Relaxed structures: F-43m GaP(110) on R-3m Th3N4(01-15)

4 cells of GaP(110) on 2 of Th3N4(01-15), with [1-10] along [2-1-10]; the film is strained by +0.8% and −1.8% in the plane and +0.7% along its normal. The learned potential PET-MAD placed the film on the substrate, for up to three pairs of terminations. DFT then relaxed up to 6 Å on each side of the interface, with the rest of the substrate held and the rest of the film rigid, and the same atoms of each slab alone.

The interface (40 Ga, 56 N, 40 P and 42 Th atoms), relaxed in r2SCAN+rVV10:
178
Lattice="3.872 0 0 0 21.3577 0 0 0 51.84" pbc="T T F"
N 1.922 5.918 6.723
N 3.858 16.597 6.723
Th 3.856 6.997 7.275
Th 1.92 17.676 7.275
Th 1.932 0.262 7.815
N 1.936 9.589 7.754
Th 3.868 10.941 7.815
N 3.872 20.268 7.754
Th 1.919 3.992 7.946
Th 3.855 14.671 7.946
N 0.011 2.028 8.109
N 1.947 12.707 8.109
N 3.857 5.032 8.57
N 1.921 15.711 8.57
N 3.867 7.672 9.463
N 1.931 18.351 9.463
N 1.941 0.306 10.062
Th 1.929 8.812 10.06
N 0.005 10.985 10.062
Th 3.865 19.491 10.06
Th 3.867 1.975 10.467
Th 1.931 12.654 10.467
N 1.932 3.564 10.697
N 3.868 14.243 10.697
Th 3.864 5.688 10.776
Th 1.928 16.366 10.776
N 1.929 6.755 11.404
N 3.865 17.434 11.404
N 1.936 9.505 12.294
N 0 20.184 12.294
N 0 2.058 12.933
Th 0 10.581 12.945
N 1.936 12.737 12.933
Th 1.936 21.26 12.945
Th 1.936 3.659 13.261
Th 0 14.338 13.261
N 0 5.26 13.59
Th 1.936 7.416 13.577
N 1.936 15.939 13.59
Th 0 18.095 13.577
N 0 8.492 14.228
N 1.936 19.171 14.228
N 1.936 0.581 15.152
N 0 11.26 15.152
Th 0 1.657 15.803
N 1.936 3.813 15.79
Th 1.936 12.336 15.803
N 0 14.492 15.79
Th 0 5.414 16.119
Th 1.936 16.093 16.119
N 1.936 7.015 16.447
Th 0 9.171 16.435
N 0 17.694 16.447
Th 1.936 19.85 16.435
N 1.936 10.247 17.086
N 0 20.926 17.086
N 0 2.336 18.009
N 1.936 13.015 18.009
N 0 5.568 18.648
N 1.936 16.247 18.648
Th 1.936 3.412 18.66
Th 0 14.091 18.66
Th 1.936 7.169 18.976
Th 0 17.848 18.976
Th 0 0.247 19.292
N 0 8.77 19.304
Th 1.936 10.926 19.292
N 1.936 19.449 19.304
N 1.936 1.323 19.943
N 0 12.002 19.943
N 2.098 4.14 20.875
N 3.71 14.818 20.875
N 2.045 7.28 21.507
N 3.759 17.957 21.507
Th 0.188 5.175 21.614
Th 1.748 15.854 21.614
Th 3.852 8.857 21.803
Th 1.955 19.537 21.803
Th 2.146 2.013 22.155
N 1.888 10.505 22.162
Th 3.662 12.692 22.155
N 0.053 21.186 22.163
N 0.201 3.152 22.842
N 1.735 13.832 22.843
N 0.501 5.8 23.948
N 1.429 16.478 23.949
N 3.633 8.931 24.221
N 2.178 19.612 24.22
N 2.109 1.354 24.5
Th 1.782 10.566 24.496
N 3.702 12.031 24.499
Th 0.156 21.246 24.498
Th 2.469 6.829 24.666
Th 3.333 17.507 24.667
Th 0.578 3.564 25.058
Th 1.353 14.243 25.058
N 2.516 4.59 25.881
N 3.286 15.268 25.881
P 1.148 17.544 27.45
P 0.781 1.456 27.494
P 0.786 6.865 27.45
P 1.153 12.135 27.494
Ga 2.689 5.441 27.582
Ga 3.116 16.119 27.583
Ga 2.724 0.349 28.092
Ga 3.082 11.027 28.093
Ga 0.842 2.738 29.543
P 2.784 4.066 29.512
Ga 0.934 7.999 29.456
Ga 1.093 13.414 29.544
P 3.022 14.743 29.511
Ga 1 18.679 29.456
P 2.895 9.337 29.612
P 2.912 20.018 29.613
Ga 2.891 0.048 31.514
P 0.946 1.385 31.477
Ga 2.871 5.378 31.471
P 0.944 6.72 31.461
Ga 2.915 10.725 31.513
P 0.989 12.061 31.48
Ga 2.935 16.055 31.47
P 0.99 17.398 31.461
Ga 0.967 2.705 33.416
P 2.903 4.04 33.416
Ga 0.967 8.045 33.416
P 2.903 9.38 33.416
Ga 0.967 13.384 33.416
P 2.903 14.719 33.416
Ga 0.967 18.724 33.416
P 2.903 20.058 33.416
Ga 2.903 0.035 35.35
P 0.967 1.37 35.35
Ga 2.903 5.375 35.35
P 0.967 6.71 35.35
Ga 2.903 10.714 35.35
P 0.967 12.049 35.35
Ga 2.903 16.054 35.35
P 0.967 17.389 35.35
Ga 0.967 2.705 37.284
P 2.903 4.04 37.284
Ga 0.967 8.045 37.284
P 2.903 9.38 37.284
Ga 0.967 13.384 37.284
P 2.903 14.719 37.284
Ga 0.967 18.724 37.284
P 2.903 20.058 37.284
Ga 2.903 0.035 39.218
P 0.967 1.37 39.218
Ga 2.903 5.375 39.218
P 0.967 6.71 39.218
Ga 2.903 10.714 39.218
P 0.967 12.049 39.218
Ga 2.903 16.054 39.218
P 0.967 17.389 39.218
Ga 0.969 2.723 41.125
Ga 0.969 8.063 41.125
Ga 0.969 13.402 41.125
Ga 0.969 18.742 41.125
P 2.905 4.062 41.166
P 2.905 9.401 41.166
P 2.905 14.741 41.166
P 2.905 20.08 41.166
P 0.972 1.373 43.062
P 0.972 6.713 43.062
P 0.972 12.052 43.062
P 0.972 17.392 43.062
Ga 2.909 0.038 43.153
Ga 2.909 5.377 43.153
Ga 2.909 10.716 43.153
Ga 2.909 16.056 43.153
Ga 0.967 3.086 44.626
Ga 0.967 8.426 44.626
Ga 0.967 13.765 44.626
Ga 0.967 19.105 44.626
P 2.905 4.209 45.224
P 2.905 9.548 45.224
P 2.905 14.888 45.224
P 2.905 20.227 45.224

The strained slab of F-43m GaP(110) alone (40 Ga and 40 P atoms), relaxed in r2SCAN+rVV10:
80
Lattice="3.872 0 0 0 21.3577 0 0 0 32" pbc="T T F"
P 0.963 1.466 7.094
P 0.962 6.806 7.096
P 0.964 12.144 7.094
P 0.965 17.484 7.093
Ga 2.898 0.344 7.691
Ga 2.897 5.684 7.69
Ga 2.899 11.022 7.691
Ga 2.899 16.362 7.689
Ga 0.968 2.634 9.163
Ga 0.97 7.973 9.164
Ga 0.971 13.313 9.162
Ga 0.968 18.652 9.162
P 2.903 3.969 9.252
P 2.905 9.308 9.253
P 2.907 14.648 9.252
P 2.903 19.987 9.252
P 0.966 1.317 11.149
P 0.966 11.996 11.149
P 0.965 17.337 11.149
Ga 2.902 5.318 11.191
P 0.966 6.657 11.151
Ga 2.902 10.657 11.191
Ga 2.902 15.997 11.192
Ga 2.902 21.335 11.191
Ga 0.963 2.629 13.098
P 2.899 3.964 13.098
Ga 0.963 7.968 13.098
P 2.899 9.303 13.098
Ga 0.963 13.308 13.098
P 2.899 14.643 13.098
Ga 0.963 18.647 13.098
P 2.899 19.982 13.098
P 0.963 1.294 15.033
Ga 2.899 5.298 15.033
P 0.963 6.633 15.033
Ga 2.899 10.638 15.033
P 0.963 11.973 15.033
Ga 2.899 15.977 15.033
P 0.963 17.312 15.033
Ga 2.899 21.317 15.033
Ga 0.963 2.629 16.967
P 2.899 3.964 16.967
Ga 0.963 7.968 16.967
P 2.899 9.303 16.967
Ga 0.963 13.308 16.967
P 2.899 14.643 16.967
Ga 0.963 18.647 16.967
P 2.899 19.982 16.967
P 0.963 1.294 18.901
Ga 2.899 5.298 18.901
P 0.963 6.633 18.901
Ga 2.899 10.638 18.901
P 0.963 11.973 18.901
Ga 2.899 15.977 18.901
P 0.963 17.312 18.901
Ga 2.899 21.317 18.901
Ga 0.966 2.647 20.807
P 2.901 3.985 20.849
Ga 0.966 7.986 20.807
P 2.901 9.325 20.849
Ga 0.966 13.326 20.807
P 2.901 14.664 20.849
Ga 0.966 18.665 20.807
P 2.901 20.004 20.849
P 0.968 1.297 22.744
P 0.968 6.636 22.744
P 0.968 11.976 22.744
P 0.968 17.315 22.744
Ga 2.905 5.301 22.836
Ga 2.905 10.64 22.836
Ga 2.905 15.979 22.836
Ga 2.905 21.319 22.836
Ga 0.963 3.01 24.308
Ga 0.963 8.349 24.308
Ga 0.963 13.689 24.308
Ga 0.963 19.028 24.308
P 2.901 4.132 24.907
P 2.901 9.472 24.907
P 2.901 14.811 24.907
P 2.901 20.151 24.907
